Relaxed surfaces of Zr2S (Pnnm)

Miller indices refer to the conventional cell with roughly a = 12.2 Å, b = 15.2 Å, c = 3.5 Å. A slab's termination, or an adsorbate's site, needn't be the most stable one. Unless it was free, the lattice is the bulk crystal's, which may come from another functional.

A (100) slab (12 S and 24 Zr atoms), relaxed in PBEsol:
36
Lattice="3.5114 0 0 0 15.1204 0 0 0 27.307" pbc="T T F"
S 0 1.341 7.671
S 0 12.905 8.321
Zr 1.756 3.118 8.42
Zr 1.756 14.815 8.731
Zr 1.756 6.215 9.141
Zr 0 8.77 9.442
Zr 1.756 11.413 9.568
S 0 4.378 9.861
Zr 0 1.669 10.351
Zr 0 13.474 10.966
S 0 10.708 11.395
Zr 1.756 3.773 11.708
Zr 0 6.323 11.683
Zr 1.756 8.768 11.974
Zr 1.756 0.342 12.588
Zr 1.756 11.998 12.918
S 0 2.259 12.958
S 1.756 6.255 13.623
S 0 13.815 13.684
S 1.756 9.819 14.349
Zr 0 4.438 14.389
Zr 0 7.902 14.719
Zr 0 1.208 15.333
Zr 0 11.334 15.599
Zr 1.756 13.883 15.624
S 1.756 3.148 15.912
Zr 1.756 5.914 16.341
Zr 1.756 9.229 16.956
S 1.756 11.938 17.446
Zr 0 3.852 17.739
Zr 1.756 1.21 17.865
Zr 0 13.775 18.166
Zr 0 7.255 18.576
Zr 0 10.679 18.887
S 1.756 5.345 18.986
S 1.756 8.901 19.636

A (010) slab (12 S and 24 Zr atoms), relaxed in PBEsol:
36
Lattice="3.5114 0 0 0 12.2101 0 0 0 31.3857" pbc="T T F"
S 1.756 7.106 7.696
Zr 0 5.307 8.281
Zr 0 8.513 8.99
S 1.756 3.862 9.53
Zr 1.756 6.491 10.341
Zr 0 11.162 10.576
Zr 1.756 1.562 10.773
S 1.756 9.212 10.807
Zr 0 4.128 11.512
Zr 0 8.035 12.348
Zr 0 1.032 13.095
Zr 1.756 10.656 13.11
S 1.756 2.984 13.151
Zr 1.756 5.688 13.581
S 1.756 8.307 14.259
Zr 0 3.663 15
S 0 11.262 15.046
Zr 1.756 0.922 15.651
Zr 0 7.027 15.735
S 1.756 5.157 16.339
Zr 1.756 9.768 16.385
S 0 2.202 17.127
Zr 0 11.793 17.805
S 0 9.089 18.235
Zr 0 4.551 18.276
Zr 1.756 7.137 18.291
Zr 1.756 1.93 19.037
Zr 1.756 10.233 19.874
S 0 3.107 20.579
Zr 0 7.667 20.613
Zr 1.756 5.056 20.809
Zr 0 0.386 21.044
S 0 9.967 21.856
Zr 1.756 2.408 22.396
Zr 1.756 11.412 23.104
S 0 1.001 23.69

A (310) slab (36 S and 72 Zr atoms), relaxed in PBEsol with the first 42 atoms held:
108
Lattice="3.5114 0 0 0 46.9759 0 0 0 26.7359" pbc="T T F"
S 1.756 31.166 11.222
Zr 0 33.189 11.307
Zr 1.756 7.053 11.376
Zr 1.756 28.368 11.43
Zr 1.756 24.955 11.503
Zr 0 20.134 11.626
Zr 1.756 46.27 11.558
S 1.756 22.158 11.711
S 0 35.921 12.085
Zr 0 43.773 12.093
Zr 1.756 37.909 12.235
Zr 0 1.679 12.292
Zr 1.756 41.275 12.258
S 1.756 10.077 12.719
S 1.756 13.71 12.67
Zr 1.756 17.89 12.738
S 0 5.968 12.997
Zr 0 30.29 13.016
Zr 1.756 4.037 13.223
Zr 0 23.261 13.335
S 0 39.567 13.347
Zr 0 11.926 13.445
Zr 0 26.797 13.418
Zr 0 15.462 13.528
S 0 46.131 13.516
Zr 1.756 34.686 13.641
Zr 0 8.432 13.847
S 0 32.754 13.866
Zr 1.756 20.832 14.125
S 1.756 28.645 14.144
S 1.756 25.013 14.193
Zr 1.756 0.813 14.628
Zr 0 37.043 14.572
Zr 1.756 44.424 14.606
S 0 2.802 14.778
Zr 0 41.925 14.77
S 1.756 16.565 15.153
Zr 0 18.589 15.237
Zr 1.756 39.428 15.306
Zr 1.756 10.354 15.433
Zr 1.756 13.767 15.36
Zr 1.756 31.669 15.488
Zr 1.756 42.893 7.637
Zr 1.756 13.884 7.731
S 1.756 36.783 7.739
Zr 1.756 39.623 7.664
Zr 0 34.798 7.888
S 0 3.626 8.226
Zr 0 11.442 8.161
Zr 1.756 5.572 8.427
Zr 1.756 8.824 8.358
Zr 0 16.19 8.393
S 1.756 28.287 8.73
Zr 1.756 32.497 8.804
S 1.756 24.613 8.87
S 0 20.532 9.008
Zr 0 44.774 9.233
Zr 0 37.893 9.349
Zr 1.756 18.674 9.404
S 0 7.196 9.469
Zr 0 26.491 9.526
S 0 13.76 9.62
Zr 0 30.028 9.627
Zr 0 41.352 9.59
Zr 1.756 2.351 9.73
S 0 0.371 9.884
Zr 0 22.971 9.922
Zr 1.756 35.455 10.219
S 1.756 39.574 10.278
S 1.756 43.168 10.256
Zr 0 4.682 10.686
Zr 1.756 12.045 10.654
Zr 1.756 15.428 10.717
Zr 0 9.549 10.821
S 0 17.406 10.862
Zr 0 5.607 15.628
S 1.756 7.596 15.647
S 0 21.318 16.001
Zr 0 29.172 16.043
Zr 1.756 23.296 16.147
Zr 1.756 26.678 16.208
Zr 0 34.03 16.18
Zr 1.756 3.309 16.589
S 1.756 46.117 16.617
S 1.756 42.594 16.657
Zr 0 15.759 16.941
S 0 38.338 16.974
Zr 1.756 36.353 17.123
Zr 0 8.739 17.241
S 0 24.963 17.244
Zr 0 44.37 17.224
Zr 0 12.249 17.34
S 0 31.522 17.393
Zr 0 40.862 17.44
Zr 0 0.85 17.51
Zr 1.756 20.051 17.459
S 0 18.195 17.857
S 1.756 14.124 17.994
Zr 1.756 6.349 18.1
S 1.756 10.467 18.142
Zr 1.756 33.141 18.443
Zr 0 22.533 18.47
Zr 1.756 29.896 18.506
S 0 35.089 18.637
Zr 0 27.279 18.704
Zr 0 4.049 18.904
S 1.756 2.101 18.987
Zr 1.756 24.837 19.133

A (210) slab (24 S and 48 Zr atoms), relaxed in PBEsol with the first 29 atoms held:
72
Lattice="3.5114 0 0 0 32.6128 0 0 0 27.9556" pbc="T T F"
Zr 0 5.955 11.75
Zr 0 28.257 11.84
Zr 1.756 8.412 12.191
Zr 1.756 19.334 12.238
Zr 0 24.737 12.184
S 1.756 30.18 12.338
S 1.756 15.176 12.674
S 1.756 26.58 12.824
S 1.756 11.575 13.161
Zr 1.756 0.731 13.307
Zr 0 17.018 13.315
Zr 1.756 22.422 13.261
Zr 0 3.187 13.748
Zr 0 13.498 13.659
S 0 7.53 13.932
Zr 0 30.93 14.14
Zr 1.756 5.64 14.388
Zr 0 10.079 14.479
Zr 0 20.328 14.635
Zr 1.756 28.469 14.604
S 1.756 18.309 14.795
Zr 1.756 25.126 14.987
S 0 23.134 15.078
S 0 0.83 15.268
Zr 1.756 15.557 15.338
Zr 1.756 12.178 15.822
S 0 26.905 15.891
S 0 4.601 16.081
Zr 1.756 2.609 16.172
S 1.756 25.618 7.659
Zr 1.756 14.752 7.751
Zr 0 17.122 8.125
S 0 21.518 8.164
Zr 0 27.493 8.341
Zr 0 12.383 8.47
Zr 1.756 19.713 8.801
Zr 0 24.042 8.819
Zr 1.756 9.81 8.983
S 0 4.631 9.431
Zr 1.756 6.59 9.414
S 0 14.862 9.641
Zr 1.756 29.677 9.663
Zr 1.756 26.174 10.246
S 0 8.322 10.277
S 0 18.642 10.418
Zr 1.756 16.655 10.527
S 1.756 23.449 10.698
Zr 0 21.419 10.794
Zr 1.756 13.28 10.874
Zr 1.756 3.548 11.093
Zr 0 31.654 11.186
Zr 0 10.822 11.341
S 0 1.635 11.521
S 1.756 9.489 16.375
Zr 0 7.526 16.578
Zr 1.756 31.933 16.564
Zr 0 17.728 16.666
Zr 1.756 22.052 16.669
Zr 0 29.356 17.046
S 0 20.254 17.282
Zr 0 24.631 17.39
Zr 0 14.294 17.485
Zr 1.756 5.392 17.779
Zr 0 10.805 17.823
Zr 1.756 27 17.77
S 1.756 16.234 17.908
S 1.756 1.17 18.386
S 1.756 12.628 18.499
Zr 0 3.011 18.796
Zr 1.756 8.525 18.971
Zr 0 6.309 20.015
S 1.756 4.364 20.242
